Relaxed structures from a DFT study of Hf on In's site next to a vacancy of Ga in InGaZnO4 (P2/m)

They can include metastable forms and reference structures, such as a clean host or a free molecule. Learned potentials proposed many of the starting structures, and made any amorphous part.

A periodic cell (Ga23HfIn23O96Zn24, charge -1, net moment 1 μB), relaxed in HSE06:
167
Lattice="-9.4983 3.2922 -8.6329 -2.0037 -9.8765 8.6329 -7.7547 6.5843 8.6329" pbc="T T T"
O -11.437 4.93 -5.463
O -8.588 3.283 -5.307
In -10.492 -0.006 -4.312
In -7.623 1.637 -4.285
In -10.494 3.293 -4.324
O -6.66 -0.025 -3.284
O -12.397 3.298 -3.325
O -9.53 -1.652 -3.168
O -9.559 1.644 -3.19
Zn -12.442 -0.006 -1.305
Zn -6.694 -0.002 -1.297
Zn -12.455 3.274 -1.333
Zn -6.689 3.299 -1.296
Zn -12.456 6.568 -1.332
Ga -15.322 8.213 -1.284
Ga -9.54 -1.657 -1.222
Ga -9.561 1.646 -1.248
Ga -3.798 1.656 -1.236
Ga -9.555 4.95 -1.244
O -10.456 -3.304 -1.047
O -10.452 -0.004 -1.041
O -4.712 0.009 -1.039
O -13.495 1.635 -1.022
O -10.469 3.294 -1.046
O -7.725 1.648 -0.931
O -13.472 4.909 -0.939
O -7.682 -1.69 -0.85
O -9.782 -4.936 0.851
O -9.558 -1.611 0.928
O -3.769 -1.626 0.924
O -9.553 1.657 0.94
O -3.79 1.654 0.93
O -15.314 4.907 0.913
O -9.544 4.949 0.9
O -15.264 8.195 0.928
O -12.542 -3.272 1.038
O -12.558 0.005 1.012
O -1.022 -0.012 1.048
O -6.789 0.063 1.036
O -12.558 3.257 1.031
O -6.787 3.316 1.014
O -12.559 6.53 1.027
Ga -7.703 -1.579 1.233
Ga -7.71 1.681 1.248
Ga -13.466 4.909 1.226
Zn -4.796 -3.3 1.266
Ga -13.47 -1.638 1.274
Ga -1.941 -1.646 1.257
Zn -4.813 0 1.336
Ga -13.477 1.633 1.289
Zn -10.572 3.308 1.301
Zn -16.307 6.569 1.314
Zn -10.545 -6.671 1.355
Zn -10.571 -3.217 1.377
Zn -10.582 0.024 1.355
O -6.673 -3.027 1.62
O -13.444 -1.64 3.207
O -1.946 -1.647 3.2
O -7.822 -1.516 3.241
O -13.458 1.635 3.216
O -7.713 1.669 3.19
O -13.46 4.94 3.176
O -7.731 4.938 3.157
O -13.461 8.208 3.234
O -7.723 -4.965 3.325
O -10.596 -3.286 3.338
O -4.765 -3.327 3.33
O -10.646 0.019 3.338
O -4.87 -0.01 3.322
O -16.351 3.275 3.328
O -10.615 3.314 3.289
O -4.856 3.3 3.31
O -16.351 6.582 3.312
O -10.623 6.589 3.298
Hf -6.795 -3.282 3.792
In -6.764 -6.574 4.327
In -9.607 -4.941 4.35
In -12.505 -3.295 4.31
In -3.871 -1.652 4.344
In -3.88 1.644 4.289
In -9.648 1.67 4.31
In -12.51 3.299 4.292
In -6.766 3.303 4.294
In -15.38 4.933 4.301
In -9.642 4.95 4.305
In -12.511 6.581 4.336
In -3.864 -4.952 4.372
In -15.385 -1.643 4.376
In -9.666 -1.61 4.392
In -12.525 0.006 4.398
In -6.774 0.029 4.368
In -15.386 1.626 4.403
O -8.537 -3.24 5.225
O -2.89 -6.6 5.339
O -14.396 -3.33 5.298
O -2.871 -3.293 5.336
O -5.873 -1.737 5.318
O -14.387 3.321 5.299
O -8.666 3.312 5.305
O -8.67 -6.615 5.364
O -11.547 -4.941 5.442
O -5.829 -4.848 5.366
O -14.405 -0.019 5.366
O -8.683 0.064 5.355
O -17.377 1.635 5.388
O -11.553 1.7 5.447
O -5.805 1.66 5.435
O -5.801 -8.23 5.455
O -11.56 -1.669 5.457
O -11.565 4.938 5.451
Zn -8.658 -3.282 7.202
Zn -2.937 -6.583 7.328
Ga -5.807 -4.913 7.289
Ga -5.819 -1.679 7.267
Zn -8.699 0.01 7.339
Ga -17.283 1.638 7.318
Zn -14.457 3.253 7.275
Zn -8.702 3.296 7.289
Zn -8.684 6.58 7.292
Ga -11.557 -1.639 7.42
Ga -11.556 1.65 7.397
Ga -5.812 1.632 7.383
Ga -11.559 4.946 7.402
O -15.519 -1.714 7.531
Zn -14.482 0 7.515
O -12.422 0.014 7.503
O -6.702 -0.033 7.515
O -15.484 1.672 7.457
O -6.696 -6.56 7.566
O -12.479 -3.292 7.583
O -6.715 -3.294 7.609
O -18.214 -0.003 7.581
O -12.496 3.3 7.642
O -6.735 3.275 7.586
O -3.954 -8.239 7.722
O -9.704 -4.9 7.675
O -3.981 -4.944 7.66
O -9.693 -1.667 7.67
O -9.712 1.669 7.718
O -9.712 4.94 7.689
O -11.52 -1.65 9.532
O -14.394 -0.28 9.517
O -5.789 -4.934 9.579
O -5.79 -1.647 9.57
O -11.539 1.627 9.566
O -8.777 -3.286 9.7
O -8.78 0 9.651
O -8.791 3.295 9.695
Ga -9.705 -4.911 9.849
Ga -3.941 -8.234 9.86
Zn -12.588 -3.27 9.933
Ga -15.426 -1.677 9.926
Ga -9.692 -1.651 9.857
Ga -9.703 1.646 9.88
Zn -6.801 -6.563 9.957
Zn -6.797 -3.291 9.957
Zn -12.594 -0.001 9.991
Zn -6.808 -0.033 9.98
O -9.725 -1.633 11.799
O -9.689 1.637 11.83
O -6.842 -3.295 11.957
O -12.598 0.002 11.978
In -8.775 -3.293 12.884
In -11.639 -1.645 12.943
In -8.76 -0.001 12.939
O -10.666 -3.288 13.936
O -7.877 -4.936 14.033

A periodic cell (Ga23HfIn23O96Zn24, charge -2), relaxed in HSE06:
167
Lattice="-9.4983 3.2922 -8.6329 -2.0037 -9.8765 8.6329 -7.7547 6.5843 8.6329" pbc="T T T"
O -11.436 4.93 -5.472
O -8.589 3.286 -5.321
In -10.487 -0.003 -4.326
In -7.619 1.645 -4.315
In -10.486 3.297 -4.344
O -6.658 -0.009 -3.292
O -12.386 3.301 -3.331
O -9.511 -1.602 -3.182
O -9.554 1.654 -3.199
Zn -12.445 0.002 -1.306
Zn -6.693 0.005 -1.307
Ga -9.56 1.66 -1.262
Zn -12.455 3.269 -1.337
Zn -6.69 3.307 -1.311
Ga -9.548 4.954 -1.257
Zn -12.453 6.561 -1.343
Ga -15.325 8.184 -1.294
Ga -9.545 -1.627 -1.229
Ga -3.792 1.656 -1.234
O -10.473 -3.218 -1.147
O -13.497 1.638 -1.073
O -10.458 0.025 -1.038
O -4.713 0.008 -1.043
O -10.469 3.304 -1.044
O -7.726 1.658 -0.933
O -13.473 4.902 -0.934
O -7.681 -1.675 -0.85
O -9.803 -4.932 0.752
O -9.563 -1.608 0.93
O -3.769 -1.625 0.922
O -9.553 1.662 0.947
O -3.786 1.652 0.918
O -15.319 4.885 0.927
O -9.54 4.95 0.907
O -15.271 8.195 0.938
O -12.559 -3.262 1.033
O -12.568 0.023 1.023
O -1.038 -0.022 1.041
O -6.789 0.07 1.035
O -12.564 3.245 1.04
O -6.789 3.32 1.018
O -12.558 6.522 1.029
Ga -7.715 -1.574 1.228
Ga -7.711 1.685 1.244
Ga -13.47 4.904 1.226
Zn -10.499 -6.584 1.314
Zn -10.528 -3.305 1.338
Zn -4.785 -3.299 1.266
Ga -13.472 -1.636 1.263
Ga -1.938 -1.647 1.254
Zn -10.584 0.018 1.349
Zn -4.812 0.001 1.334
Zn -10.573 3.31 1.302
Zn -16.303 6.574 1.302
Ga -13.485 1.633 1.358
O -6.662 -3.012 1.608
O -1.95 -1.651 3.2
O -13.444 -1.636 3.203
O -7.821 -1.512 3.235
O -7.712 1.666 3.188
O -13.46 4.938 3.176
O -7.726 4.945 3.168
O -13.451 8.212 3.221
O -7.692 -4.964 3.332
O -10.598 -3.28 3.325
O -4.758 -3.328 3.326
O -10.649 0.025 3.336
O -4.867 -0.018 3.32
O -13.473 1.636 3.263
O -10.62 3.313 3.291
O -4.849 3.285 3.291
O -16.344 6.585 3.299
O -10.627 6.588 3.295
O -16.352 3.251 3.386
Hf -6.788 -3.276 3.784
In -6.758 -6.575 4.327
In -9.6 -4.939 4.302
In -12.5 -3.295 4.292
In -3.873 1.639 4.278
In -9.649 1.668 4.31
In -12.514 3.299 4.303
In -6.761 3.296 4.278
In -15.379 4.937 4.299
In -9.644 4.948 4.305
In -12.513 6.584 4.328
In -3.861 -4.956 4.362
In -15.381 -1.65 4.351
In -3.867 -1.655 4.355
In -9.669 -1.613 4.375
In -12.526 0.005 4.398
In -6.773 0.025 4.368
In -15.427 1.625 4.596
O -8.537 -3.241 5.211
O -2.924 -6.595 5.345
O -14.39 -3.336 5.291
O -2.865 -3.299 5.331
O -5.878 -1.745 5.306
O -8.662 3.305 5.302
O -14.371 3.357 5.326
O -8.671 -6.609 5.352
O -11.541 -4.938 5.433
O -5.818 -4.849 5.368
O -14.385 -0.066 5.386
O -8.685 0.059 5.351
O -5.797 1.651 5.429
O -5.808 -8.229 5.456
O -11.557 -1.67 5.454
O -17.436 1.629 5.458
O -11.548 1.698 5.456
O -11.569 4.938 5.451
Zn -8.657 -3.281 7.189
Zn -2.931 -6.57 7.348
Ga -5.81 -4.904 7.284
Ga -5.819 -1.684 7.265
Zn -8.695 0 7.341
O -15.49 1.66 7.29
Zn -14.466 3.256 7.308
Zn -8.7 3.287 7.287
Zn -8.678 6.566 7.312
Ga -11.548 -1.641 7.418
Ga -11.549 1.645 7.404
Ga -5.812 1.612 7.381
Ga -11.562 4.942 7.401
O -18.234 -0.088 7.499
Zn -14.491 -0.007 7.514
O -12.411 0.01 7.514
O -6.703 -0.043 7.495
Ga -17.325 1.64 7.521
O -6.696 -6.554 7.571
O -12.476 -3.292 7.585
O -6.72 -3.291 7.601
O -15.522 -1.736 7.557
O -6.736 3.244 7.591
O -3.951 -8.239 7.71
O -9.702 -4.895 7.677
O -3.992 -4.926 7.677
O -9.688 -1.673 7.663
O -9.706 1.657 7.721
O -12.496 3.293 7.651
O -9.719 4.919 7.683
O -11.508 -1.657 9.537
O -14.386 -0.284 9.5
O -5.802 -4.914 9.601
O -5.781 -1.644 9.568
O -11.528 1.623 9.574
O -8.768 -3.283 9.708
O -8.767 -0.011 9.657
O -8.794 3.287 9.702
Ga -3.925 -8.235 9.844
Zn -6.796 -6.563 9.939
Ga -9.701 -4.905 9.861
Zn -12.589 -3.271 9.931
Ga -15.436 -1.676 9.902
Ga -9.685 -1.655 9.892
Ga -9.692 1.634 9.895
Zn -6.795 -3.274 10.013
Zn -12.589 -0.008 9.984
Zn -6.803 -0.048 10.048
O -9.725 -1.634 11.821
O -9.679 1.621 11.841
O -6.841 -3.267 12.008
O -12.599 -0.004 11.969
In -11.64 -1.647 12.945
In -8.775 -3.291 12.954
In -8.76 -0.005 13.02
O -10.696 -3.298 13.941
O -7.851 -4.983 14.016

A periodic cell (Ga23HfIn23O96Zn24, charge -1, net moment 1 μB), relaxed in DD-r2SCAN (24.7% exact exchange):
167
Lattice="-9.4467 3.2725 -8.5453 -1.9887 -9.8174 8.5453 -7.7065 6.545 8.5453" pbc="T T T"
O -11.37 4.901 -5.406
O -8.54 3.26 -5.253
In -10.43 -0.008 -4.265
In -10.433 3.272 -4.275
In -7.577 1.624 -4.24
O -12.323 3.277 -3.283
O -6.619 -0.027 -3.245
O -9.503 1.632 -3.151
O -9.475 -1.645 -3.13
Zn -12.364 -0.008 -1.279
Zn -6.651 -0.003 -1.274
Zn -12.377 3.253 -1.307
Zn -6.645 3.278 -1.275
Zn -12.378 6.528 -1.306
Ga -15.232 8.165 -1.256
Ga -9.483 -1.65 -1.202
Ga -9.504 1.635 -1.226
Ga -3.775 1.646 -1.218
Ga -9.498 4.919 -1.223
O -10.389 -3.288 -1.018
O -10.388 -0.005 -1.024
O -4.681 0.009 -1.023
O -13.413 1.623 -1.005
O -10.405 3.274 -1.029
O -7.679 1.639 -0.92
O -13.393 4.878 -0.926
O -7.636 -1.679 -0.842
O -9.7 -4.907 0.866
O -9.497 -1.598 0.923
O -3.742 -1.616 0.919
O -9.492 1.648 0.934
O -3.764 1.643 0.926
O -15.22 4.875 0.909
O -9.483 4.921 0.895
O -15.173 8.14 0.919
O -12.464 -3.254 1.028
O -12.482 0.002 1
O -1.012 -0.011 1.037
O -6.746 0.062 1.024
O -12.481 3.236 1.021
O -6.744 3.295 1.004
O -12.482 6.49 1.014
Ga -7.654 -1.57 1.219
Ga -1.924 -1.636 1.241
Ga -7.66 1.67 1.233
Ga -13.382 4.879 1.21
Zn -10.482 -6.636 1.336
Zn -4.762 -3.282 1.251
Ga -13.387 -1.631 1.257
Zn -10.519 0.025 1.335
Zn -4.784 -0.001 1.318
Ga -13.394 1.621 1.269
Zn -10.509 3.29 1.283
Zn -16.212 6.525 1.297
Zn -10.505 -3.194 1.358
O -6.632 -3.016 1.583
O -13.376 4.909 3.143
O -7.68 4.907 3.126
O -13.362 -1.631 3.175
O -1.93 -1.638 3.168
O -7.769 -1.506 3.205
O -13.378 1.622 3.183
O -7.662 1.657 3.159
O -13.381 8.153 3.196
O -7.683 -4.942 3.279
O -10.531 -3.267 3.305
O -4.728 -3.307 3.293
O -10.579 0.017 3.302
O -4.838 -0.013 3.29
O -16.249 3.251 3.295
O -10.548 3.294 3.254
O -4.823 3.281 3.277
O -16.253 6.539 3.279
O -10.555 6.55 3.265
Hf -6.751 -3.271 3.755
In -3.853 1.633 4.248
In -6.722 -6.539 4.273
In -9.549 -4.915 4.307
In -3.836 -4.924 4.333
In -12.429 -3.276 4.271
In -15.292 -1.635 4.336
In -9.604 -1.602 4.349
In -3.844 -1.644 4.306
In -6.729 0.026 4.329
In -9.586 1.659 4.266
In -12.432 3.278 4.25
In -6.721 3.283 4.256
In -15.285 4.901 4.262
In -9.581 4.92 4.265
In -12.433 6.54 4.293
In -12.446 0.005 4.355
In -15.291 1.617 4.375
O -8.481 -3.225 5.177
O -8.613 -6.578 5.313
O -2.866 -6.562 5.293
O -5.798 -4.818 5.312
O -14.308 -3.311 5.254
O -2.849 -3.275 5.29
O -5.834 -1.73 5.275
O -14.314 -0.024 5.322
O -8.628 0.062 5.307
O -17.276 1.623 5.341
O -14.295 3.303 5.257
O -8.61 3.291 5.258
O -5.763 -8.181 5.402
O -11.476 -4.913 5.392
O -11.488 -1.66 5.407
O -11.48 1.688 5.396
O -5.765 1.651 5.386
O -11.491 4.907 5.401
Zn -8.6 -3.264 7.141
Ga -5.771 -4.885 7.224
Ga -5.782 -1.671 7.211
Zn -14.362 3.233 7.225
Zn -8.643 3.277 7.227
Zn -8.624 6.542 7.231
Zn -2.91 -6.546 7.266
Zn -8.64 0.01 7.274
Ga -17.175 1.627 7.254
Ga -11.482 1.641 7.329
Ga -5.774 1.622 7.318
Ga -11.486 4.917 7.334
Ga -11.486 -1.63 7.352
Zn -14.386 0 7.438
O -12.341 0.014 7.433
O -6.657 -0.032 7.445
O -15.387 1.661 7.371
O -6.651 -6.523 7.496
O -12.399 -3.272 7.513
O -6.671 -3.277 7.54
O -15.422 -1.704 7.469
O -18.101 0.001 7.522
O -6.689 3.254 7.515
O -3.928 -8.19 7.645
O -9.643 -4.872 7.598
O -3.954 -4.917 7.582
O -9.632 -1.658 7.594
O -9.649 1.658 7.64
O -12.413 3.281 7.568
O -9.649 4.911 7.615
O -11.446 -1.638 9.44
O -14.305 -0.271 9.428
O -5.747 -4.906 9.483
O -5.749 -1.638 9.467
O -11.459 1.618 9.47
O -8.719 -3.267 9.601
O -8.721 -0.001 9.554
O -8.733 3.275 9.595
Ga -9.639 -4.883 9.746
Ga -3.91 -8.185 9.759
Zn -6.757 -6.525 9.85
Zn -12.509 -3.248 9.828
Ga -15.331 -1.668 9.814
Ga -9.627 -1.642 9.753
Ga -9.636 1.636 9.777
Zn -6.752 -3.273 9.853
Zn -12.51 0.003 9.884
Zn -6.762 -0.036 9.874
O -9.661 -1.624 11.678
O -9.624 1.627 11.71
O -6.791 -3.274 11.837
O -12.514 0.002 11.857
In -8.714 -3.275 12.755
In -11.562 -1.636 12.815
In -8.7 -0.002 12.809
O -10.594 -3.27 13.803
O -7.822 -4.905 13.901

A periodic cell (Ga23HfIn23O96Zn24, charge -2), relaxed in DD-r2SCAN (24.7% exact exchange):
167
Lattice="-9.4467 3.2725 -8.5453 -1.9887 -9.8174 8.5453 -7.7065 6.545 8.5453" pbc="T T T"
O -11.37 4.901 -5.419
O -8.542 3.262 -5.272
In -10.426 -0.002 -4.284
In -7.576 1.634 -4.274
In -10.426 3.277 -4.3
O -6.619 -0.009 -3.258
O -12.314 3.283 -3.292
O -9.499 1.643 -3.164
O -9.456 -1.593 -3.148
Zn -12.368 0 -1.285
Zn -6.651 0.004 -1.288
Zn -12.379 3.249 -1.314
Zn -6.647 3.287 -1.295
Zn -12.377 6.521 -1.321
Ga -15.236 8.136 -1.271
Ga -9.489 -1.617 -1.213
Ga -3.771 1.646 -1.221
Ga -9.504 1.651 -1.243
Ga -9.492 4.925 -1.241
O -10.411 -3.199 -1.128
O -13.416 1.627 -1.058
O -10.395 0.025 -1.024
O -4.683 0.008 -1.032
O -10.405 3.286 -1.031
O -7.679 1.649 -0.926
O -13.396 4.873 -0.926
O -7.637 -1.664 -0.846
O -9.729 -4.903 0.751
O -9.504 -1.596 0.92
O -3.744 -1.614 0.912
O -3.76 1.641 0.911
O -9.493 1.654 0.935
O -15.227 4.853 0.918
O -9.48 4.922 0.897
O -15.183 8.143 0.924
O -12.482 -3.244 1.017
O -12.493 0.021 1.006
O -1.028 -0.021 1.027
O -6.746 0.068 1.019
O -12.489 3.226 1.024
O -6.747 3.3 1.004
O -12.484 6.486 1.011
Zn -4.751 -3.281 1.248
Ga -13.39 -1.628 1.24
Ga -7.667 -1.565 1.21
Ga -1.922 -1.636 1.234
Ga -7.661 1.673 1.225
Ga -13.388 4.876 1.206
Zn -10.437 -6.547 1.29
Zn -10.464 -3.282 1.313
Zn -10.522 0.019 1.323
Zn -4.783 0 1.312
Ga -13.404 1.623 1.331
Zn -10.511 3.292 1.278
Zn -16.209 6.531 1.28
O -6.622 -3.001 1.565
O -13.377 4.908 3.137
O -7.676 4.915 3.132
O -13.362 -1.627 3.165
O -1.937 -1.641 3.164
O -7.769 -1.501 3.195
O -13.396 1.626 3.225
O -7.662 1.653 3.153
O -13.373 8.159 3.18
O -7.648 -4.94 3.284
O -10.534 -3.258 3.286
O -4.721 -3.305 3.286
O -10.583 0.024 3.295
O -4.836 -0.02 3.284
O -10.555 3.293 3.251
O -4.817 3.266 3.253
O -16.247 6.543 3.261
O -10.562 6.548 3.256
O -16.251 3.225 3.352
Hf -6.744 -3.263 3.744
In -9.542 -4.912 4.249
In -12.424 -3.275 4.248
In -3.847 1.629 4.233
In -6.718 3.276 4.235
In -6.717 -6.54 4.271
In -3.835 -4.926 4.318
In -15.288 -1.641 4.305
In -9.608 -1.605 4.327
In -3.841 -1.645 4.316
In -12.448 0.004 4.349
In -6.729 0.023 4.327
In -9.588 1.657 4.262
In -12.439 3.278 4.257
In -15.285 4.906 4.256
In -9.584 4.917 4.258
In -12.437 6.544 4.281
In -15.333 1.617 4.571
O -14.303 -3.316 5.241
O -8.482 -3.225 5.158
O -8.608 3.285 5.249
O -8.616 -6.57 5.296
O -2.904 -6.557 5.294
O -5.787 -4.818 5.311
O -2.844 -3.281 5.282
O -5.839 -1.737 5.261
O -14.293 -0.072 5.337
O -8.632 0.057 5.298
O -14.278 3.342 5.281
O -5.771 -8.179 5.399
O -11.469 -4.909 5.379
O -11.486 -1.661 5.4
O -17.341 1.618 5.408
O -5.758 1.643 5.375
O -11.475 1.688 5.4
O -11.497 4.909 5.396
Zn -8.601 -3.263 7.123
Ga -5.776 -4.875 7.216
Ga -5.782 -1.675 7.209
O -15.397 1.65 7.196
Zn -8.643 3.269 7.22
Zn -8.622 6.528 7.242
Zn -2.908 -6.532 7.279
Ga -11.479 -1.63 7.344
Zn -8.637 0 7.272
Ga -11.476 1.637 7.331
Ga -5.775 1.602 7.311
Zn -14.373 3.236 7.256
Ga -11.491 4.913 7.329
O -18.124 -0.087 7.431
Zn -14.397 -0.005 7.433
O -12.332 0.012 7.44
O -6.66 -0.042 7.419
Ga -17.221 1.629 7.442
O -6.652 -6.517 7.496
O -12.397 -3.271 7.509
O -6.678 -3.274 7.53
O -15.427 -1.724 7.487
O -6.692 3.224 7.516
O -3.926 -8.19 7.628
O -9.641 -4.867 7.598
O -3.967 -4.899 7.596
O -9.629 -1.663 7.585
O -9.643 1.647 7.639
O -12.414 3.273 7.572
O -9.659 4.891 7.604
O -11.436 -1.644 9.44
O -14.299 -0.273 9.407
O -5.761 -4.885 9.502
O -5.742 -1.635 9.458
O -11.45 1.615 9.475
O -8.711 -3.263 9.606
O -8.708 -0.011 9.555
O -8.738 3.268 9.598
Ga -3.894 -8.185 9.739
Zn -6.753 -6.525 9.827
Ga -9.636 -4.876 9.752
Zn -12.512 -3.248 9.821
Ga -15.343 -1.663 9.787
Ga -9.621 -1.644 9.781
Ga -9.626 1.625 9.787
Zn -6.751 -3.254 9.905
Zn -6.759 -0.051 9.94
Zn -12.507 -0.002 9.872
O -9.661 -1.624 11.696
O -9.615 1.611 11.716
O -12.517 -0.002 11.842
O -6.791 -3.242 11.886
In -8.717 -3.272 12.82
In -11.565 -1.638 12.812
In -8.703 -0.005 12.886
O -10.626 -3.28 13.801
O -7.797 -4.952 13.879

A periodic cell (Ga23HfIn23O96Zn24, charge -2), relaxed in r2SCAN:
167
Lattice="-9.5138 3.2959 -8.5977 -2.0024 -9.8877 8.5977 -7.7605 6.5918 8.5977" pbc="T T T"
O -11.452 4.935 -5.454
O -8.601 3.29 -5.312
In -10.5 -0.002 -4.31
In -7.628 1.647 -4.303
In -10.5 3.3 -4.325
O -6.666 -0.007 -3.272
O -12.402 3.305 -3.304
O -9.523 -1.605 -3.164
O -9.565 1.656 -3.181
Zn -12.456 0.001 -1.288
Zn -6.699 0.004 -1.294
Zn -12.467 3.272 -1.318
Zn -6.695 3.311 -1.299
Zn -12.465 6.57 -1.326
Ga -15.344 8.194 -1.274
Ga -9.556 -1.63 -1.216
Ga -9.572 1.662 -1.246
Ga -3.798 1.656 -1.224
Ga -9.56 4.961 -1.243
O -10.488 -3.223 -1.129
O -10.473 0.025 -1.025
O -4.722 0.007 -1.033
O -13.509 1.639 -1.047
O -10.485 3.309 -1.032
O -7.685 -1.68 -0.851
O -7.73 1.66 -0.929
O -13.487 4.909 -0.929
O -9.78 -4.939 0.76
O -9.572 -1.61 0.924
O -3.775 -1.628 0.917
O -9.562 1.664 0.938
O -3.789 1.652 0.914
O -15.339 4.888 0.92
O -9.549 4.957 0.899
O -15.294 8.204 0.93
O -12.562 -3.27 1.018
O -12.575 0.02 1.007
O -1.028 -0.021 1.029
O -6.788 0.066 1.02
O -12.571 3.251 1.026
O -6.789 3.323 1.004
O -12.565 6.536 1.012
Ga -13.483 -1.641 1.241
Ga -7.718 -1.579 1.216
Ga -1.936 -1.648 1.237
Ga -7.714 1.684 1.229
Ga -13.481 4.914 1.209
Zn -10.508 -6.589 1.295
Zn -10.533 -3.311 1.317
Zn -4.789 -3.306 1.252
Zn -10.594 0.018 1.327
Zn -4.816 -0.001 1.318
Ga -13.499 1.635 1.325
Zn -10.584 3.315 1.282
Zn -16.323 6.579 1.285
O -6.669 -3.029 1.578
O -7.731 4.948 3.148
O -1.953 -1.653 3.181
O -13.458 -1.64 3.179
O -7.821 -1.519 3.214
O -13.496 1.636 3.237
O -7.716 1.661 3.17
O -13.472 4.946 3.152
O -13.465 8.223 3.194
O -7.697 -4.97 3.298
O -10.606 -3.283 3.299
O -4.761 -3.333 3.302
O -10.656 0.023 3.307
O -4.871 -0.021 3.299
O -10.627 3.316 3.263
O -4.851 3.289 3.265
O -16.362 6.591 3.274
O -10.635 6.595 3.269
O -16.366 3.248 3.367
Hf -6.791 -3.288 3.762
In -6.763 -6.584 4.302
In -3.864 -4.961 4.349
In -9.607 -4.944 4.279
In -12.512 -3.299 4.274
In -15.396 -1.653 4.327
In -3.871 -1.658 4.341
In -3.875 1.64 4.261
In -9.655 1.668 4.288
In -12.526 3.301 4.276
In -6.765 3.298 4.261
In -15.393 4.942 4.281
In -9.652 4.952 4.286
In -12.525 6.592 4.305
In -9.674 -1.618 4.354
In -12.537 0.005 4.37
In -6.775 0.019 4.36
In -15.439 1.628 4.597
O -8.534 -3.248 5.193
O -8.676 -6.614 5.335
O -2.925 -6.605 5.334
O -5.831 -4.847 5.347
O -14.405 -3.339 5.281
O -2.866 -3.303 5.323
O -5.881 -1.758 5.297
O -8.694 0.056 5.339
O -8.668 3.307 5.289
O -14.376 3.368 5.316
O -5.81 -8.238 5.435
O -11.55 -4.943 5.416
O -11.567 -1.673 5.435
O -14.393 -0.077 5.379
O -17.465 1.628 5.445
O -11.557 1.7 5.433
O -5.798 1.656 5.413
O -11.578 4.943 5.43
Zn -8.661 -3.286 7.164
O -15.5 1.663 7.235
Zn -2.927 -6.58 7.328
Ga -5.818 -4.909 7.266
Ga -5.824 -1.687 7.257
Zn -8.699 -0.001 7.321
Zn -14.474 3.258 7.299
Zn -8.705 3.291 7.268
Zn -8.681 6.574 7.29
Ga -11.56 -1.641 7.391
Ga -11.559 1.648 7.378
Ga -5.818 1.613 7.361
Ga -11.574 4.948 7.376
O -6.704 -6.564 7.547
O -15.533 -1.735 7.546
O -18.255 -0.086 7.484
Zn -14.498 -0.002 7.477
O -12.426 0.011 7.488
O -6.712 -0.043 7.465
Ga -17.34 1.642 7.486
O -9.705 -4.899 7.647
O -3.991 -4.934 7.646
O -12.491 -3.293 7.561
O -6.732 -3.297 7.586
O -9.694 -1.677 7.637
O -6.745 3.248 7.569
O -12.509 3.296 7.624
O -3.949 -8.25 7.677
O -9.71 1.659 7.689
O -9.725 4.926 7.654
O -11.522 -1.654 9.497
O -5.79 -1.645 9.511
O -14.406 -0.255 9.462
O -11.537 1.625 9.531
O -5.805 -4.92 9.553
O -8.764 -0.01 9.607
O -8.766 -3.287 9.663
O -8.795 3.291 9.653
Ga -3.92 -8.245 9.796
Ga -9.702 -4.911 9.808
Ga -15.448 -1.67 9.837
Ga -9.689 -1.657 9.835
Ga -9.696 1.637 9.844
Zn -6.799 -6.571 9.883
Zn -12.599 -3.272 9.879
Zn -12.602 -0.003 9.931
Zn -6.798 -3.277 9.962
Zn -6.807 -0.05 10
O -9.729 -1.634 11.764
O -9.687 1.624 11.787
O -12.606 -0.001 11.909
O -6.837 -3.264 11.951
In -8.777 -3.296 12.894
In -11.645 -1.65 12.889
In -8.765 -0.005 12.964
O -10.699 -3.303 13.892
O -7.849 -4.987 13.968
